Relaxed crystal structures

SbPOF8 (P21/c), relaxed in HSE06+D3:
{"group": "P2_1/c", "cell": {"a": 5.31, "b": 17.044, "c": 7.487, "beta": 98.19}, "sites": [["Sb", "4e", 0.0245, 0.1184, 0.2696], ["P", "4e", 0.3857, 0.6319, 0.6381], ["O", "4e", 0.1814, 0.6305, 0.4855], ["F", "4e", 0.0908, 0.7196, 0.1869], ["F", "4e", 0.121, 0.0192, 0.1951], ["F", "4e", 0.2111, 0.1117, 0.4999], ["F", "4e", 0.2671, 0.5741, 0.1613], ["F", "4e", 0.2911, 0.1619, 0.1639], ["F", "4e", 0.2875, 0.629, 0.8156], ["F", "4e", 0.4299, 0.0651, 0.86], ["F", "4e", 0.4517, 0.204, 0.8516]]}

Hg2Ge2AsP3 (C2), relaxed in HSE06+D3:
{"group": "C2", "cell": {"a": 12.252, "b": 5.689, "c": 5.721, "beta": 117.34}, "sites": [["Hg", "4c", 0.1301, 0, 0.8693], ["Ge", "4c", 0.1262, 0.4855, 0.3801], ["As", "2a", 0, 0.7167, 0], ["P", "2b", 0, 0.2694, 0.5], ["P", "4c", 0.2495, 0.2369, 0.2819]]}

K2Na3SiP3 (Pnma), relaxed in HSE06+D3:
{"group": "Pnma", "cell": {"a": 14.147, "b": 4.613, "c": 12.944}, "sites": [["K", "4c", 0.0131, 0.25, 0.1395], ["K", "4c", 0.3056, 0.25, 0.5598], ["Na", "4c", 0.0588, 0.25, 0.4305], ["Na", "4c", 0.0868, 0.25, 0.6805], ["Na", "4c", 0.2579, 0.25, 0.267], ["Si", "4c", 0.2948, 0.25, 0.9159], ["P", "4c", 0.1436, 0.25, 0.8939], ["P", "4c", 0.3573, 0.25, 0.0687], ["P", "4c", 0.3882, 0.25, 0.7852]]}

K2Na3SiP3 (Pnma), relaxed in r2SCAN:
{"group": "Pnma", "cell": {"a": 14.589, "b": 4.732, "c": 13.218}, "sites": [["K", "4c", 0.0085, 0.25, 0.1409], ["K", "4c", 0.3026, 0.25, 0.5574], ["Na", "4c", 0.0586, 0.25, 0.4286], ["Na", "4c", 0.0869, 0.25, 0.6787], ["Na", "4c", 0.2559, 0.25, 0.2654], ["Si", "4c", 0.2977, 0.25, 0.9135], ["P", "4c", 0.1499, 0.25, 0.8906], ["P", "4c", 0.3576, 0.25, 0.0652], ["P", "4c", 0.3895, 0.25, 0.7843]]}

LiP5 (Pna21), relaxed in HSE06+D3:
{"group": "Pna2_1", "cell": {"a": 10.204, "b": 6.397, "c": 6.467}, "sites": [["Li", "4a", 0.0802, 0.0504, 0], ["P", "4a", 0.0861, 0.5872, 0.3632], ["P", "4a", 0.0942, 0.602, 0.8508], ["P", "4a", 0.1251, 0.1027, 0.627], ["P", "4a", 0.191, 0.4359, 0.1062], ["P", "4a", 0.1948, 0.4203, 0.6072]]}

Hg2Ge2AsP3 (Cmm2), relaxed in HSE06+D3:
{"group": "Cmm2", "cell": {"a": 7.731, "b": 7.821, "c": 5.882}, "sites": [["Hg", "4d", 0.2624, 0, 0], ["Ge", "4e", 0, 0.2513, 0.5113], ["As", "2a", 0, 0, 0.2698], ["P", "2b", 0, 0.5, 0.2874], ["P", "4c", 0.25, 0.25, 0.7395]]}
